Relaxed surfaces of OsNiTa (Pnma)

Miller indices refer to the conventional cell with roughly a = 5.5 Å, b = 3.8 Å, c = 8.0 Å. A slab's termination, or an adsorbate's site, needn't be the most stable one. Unless it was free, the lattice is the bulk crystal's, which may come from another functional.

A (001) slab (8 Ni, 8 Os and 8 Ta atoms), relaxed in r2SCAN:
24
Lattice="3.8443 0 0 0 5.5022 0 0 0 29.6319" pbc="T T F"
Ni 0.961 3.519 7.628
Ta 0.961 0.797 7.726
Os 2.883 4.931 8.719
Os 2.883 2.176 8.838
Ta 0.961 3.632 10.053
Ni 0.961 0.735 10.161
Ni 2.883 4.778 11.471
Ta 2.883 1.887 11.579
Os 0.961 3.31 12.749
Os 0.961 0.564 12.88
Ta 2.883 4.638 14.042
Ni 2.883 2.04 14.164
Ni 0.961 3.463 15.467
Ta 0.961 0.864 15.59
Os 2.883 4.938 16.752
Os 2.883 2.192 16.883
Ta 0.961 3.615 18.053
Ni 0.961 0.724 18.161
Ni 2.883 4.767 19.47
Ta 2.883 1.87 19.579
Os 0.961 3.327 20.794
Os 0.961 0.572 20.913
Ta 2.883 4.705 21.906
Ni 2.883 1.983 22.004

A (210) slab (20 Ni, 20 Os and 20 Ta atoms), relaxed in r2SCAN:
60
Lattice="8.0105 0 0 0 9.4545 0 0 0 24.12" pbc="T T F"
Ta 0.755 4.402 7.459
Ta 3.251 9.129 7.459
Os 1.949 2.049 7.59
Ni 3.436 4.249 7.636
Os 2.056 6.776 7.59
Ni 0.569 8.976 7.636
Ni 4.598 2.004 7.659
Os 6.11 4.189 7.741
Ni 7.418 6.732 7.659
Os 5.906 8.916 7.741
Ta 7.245 1.801 7.76
Ta 4.771 6.528 7.76
Os 2.096 0.415 9.67
Ta 3.215 2.834 9.711
Os 1.909 5.142 9.67
Ta 0.79 7.561 9.711
Ni 0.616 2.763 9.808
Ni 3.389 7.49 9.808
Ta 4.802 0.29 9.925
Ni 7.38 0.381 9.885
Os 5.944 2.674 9.932
Ta 7.214 5.017 9.925
Ni 4.636 5.108 9.885
Os 6.072 7.401 9.932
Ta 0.778 1.251 11.921
Ta 3.227 5.978 11.921
Ni 3.352 1.145 12.044
Os 2.075 3.585 11.969
Ni 0.653 5.872 12.044
Os 1.93 8.312 11.969
Ni 7.358 3.506 12.076
Ni 4.658 8.234 12.076
Os 6.08 1.067 12.151
Ta 4.784 3.401 12.199
Os 5.936 5.794 12.151
Ta 7.232 8.128 12.199
Os 1.939 1.978 14.188
Ni 3.374 4.27 14.235
Ta 0.797 4.361 14.195
Os 2.067 6.705 14.188
Ni 0.631 8.997 14.235
Ta 3.209 9.089 14.195
Ni 4.621 1.889 14.312
Ni 7.394 6.616 14.312
Ta 7.22 1.818 14.409
Os 6.101 4.236 14.45
Ta 4.796 6.545 14.409
Os 5.914 8.964 14.45
Os 2.104 0.463 16.379
Ta 3.24 2.851 16.36
Os 1.901 5.19 16.379
Ta 0.765 7.578 16.36
Ni 7.441 0.402 16.484
Ni 0.592 2.647 16.462
Os 5.954 2.603 16.531
Ni 4.574 5.13 16.484
Os 6.061 7.33 16.531
Ni 3.413 7.374 16.462
Ta 4.76 0.25 16.661
Ta 7.256 4.977 16.661

A (013) slab (20 Ni, 20 Os and 20 Ta atoms), relaxed in r2SCAN:
60
Lattice="5.5022 0 0 0 14.0419 0 0 0 23.8485" pbc="T T F"
Ta 3.709 1.981 7.531
Ni 4.715 4.359 7.547
Ta 4.545 9.002 7.531
Ni 3.538 11.38 7.547
Ni 0.809 2.053 7.603
Os 3.318 6.703 7.6
Os 0.532 6.788 7.635
Ni 1.942 9.074 7.603
Os 4.936 13.724 7.6
Os 2.219 13.809 7.635
Ta 1.905 4.486 7.672
Ta 0.846 11.507 7.672
Ta 4.621 5.801 9.616
Ta 3.632 12.822 9.616
Ni 4.77 1.18 9.74
Os 3.277 3.439 9.664
Ni 3.483 8.201 9.74
Os 4.977 10.46 9.664
Ta 1.87 1.2 9.8
Os 0.543 3.541 9.752
Ni 2.033 5.829 9.774
Ta 0.881 8.221 9.8
Os 2.208 10.562 9.752
Ni 0.718 12.85 9.774
Os 3.311 0.315 11.856
Ta 4.648 2.64 11.856
Ni 2.039 2.708 11.925
Ni 3.463 5.019 11.924
Os 4.943 7.336 11.856
Ni 0.712 9.729 11.925
Ta 3.605 9.661 11.856
Ni 4.791 12.04 11.924
Os 0.56 0.391 11.993
Ta 0.854 5.087 11.992
Os 2.191 7.412 11.993
Ta 1.897 12.108 11.992
Ta 3.632 6.527 14.049
Ta 4.621 13.548 14.049
Ni 3.469 1.898 14.075
Os 4.96 4.186 14.096
Ni 0.732 6.547 14.109
Ni 4.784 8.919 14.075
Os 3.294 11.207 14.096
Ni 2.019 13.568 14.109
Ta 0.881 1.926 14.233
Os 2.225 4.288 14.185
Ta 1.87 8.947 14.233
Os 0.526 11.309 14.185
Os 4.97 0.939 16.213
Os 2.185 1.024 16.248
Ta 3.597 3.241 16.177
Ni 4.693 5.674 16.245
Os 0.567 8.045 16.248
Os 3.283 7.96 16.213
Ta 4.656 10.262 16.177
Ni 3.56 12.695 16.245
Ni 0.787 3.368 16.302
Ta 1.793 5.746 16.318
Ni 1.964 10.389 16.302
Ta 0.958 12.767 16.318

A (012) slab (16 Ni, 16 Os and 16 Ta atoms), relaxed in r2SCAN:
48
Lattice="5.5022 0 0 0 11.1032 0 0 0 25.6803" pbc="T T F"
Ta 3.784 1.571 7.699
Ni 0.856 1.496 7.776
Os 4.946 10.391 8.065
Os 2.272 10.464 8.105
Ni 3.534 8.065 8.457
Ta 0.85 8.226 8.545
Ta 4.543 5.696 8.872
Ni 1.912 5.773 8.932
Os 3.145 3.442 9.301
Os 0.467 3.555 9.32
Ni 4.734 1.138 9.893
Ta 1.871 1.227 9.981
Ta 3.633 9.871 10.227
Ni 0.731 9.932 10.361
Os 4.954 7.561 10.687
Os 2.186 7.686 10.76
Ta 0.865 5.415 11.231
Ni 3.468 5.353 11.196
Ta 4.636 3.01 11.541
Ni 2.031 3.093 11.747
Os 3.327 0.721 12.132
Os 0.552 0.835 12.247
Ni 4.792 9.582 12.643
Ta 1.906 9.654 12.685
Ta 3.596 7.229 12.996
Ni 0.71 7.301 13.037
Os 4.95 4.944 13.433
Os 2.175 5.058 13.548
Ni 3.471 2.686 13.933
Ta 0.866 2.769 14.139
Ta 4.637 0.365 14.449
Ni 2.034 0.426 14.484
Os 3.316 9.197 14.92
Os 0.548 9.322 14.993
Ni 4.771 6.95 15.32
Ta 1.869 7.012 15.453
Ta 3.632 4.552 15.699
Ni 0.768 4.641 15.787
Os 5.035 2.224 16.36
Os 2.357 2.337 16.379
Ni 3.59 0.006 16.749
Ta 0.959 0.083 16.808
Ta 4.652 8.656 17.135
Ni 1.968 8.818 17.223
Os 3.231 6.419 17.575
Os 0.556 6.492 17.615
Ni 4.646 4.283 17.904
Ta 1.718 4.208 17.982
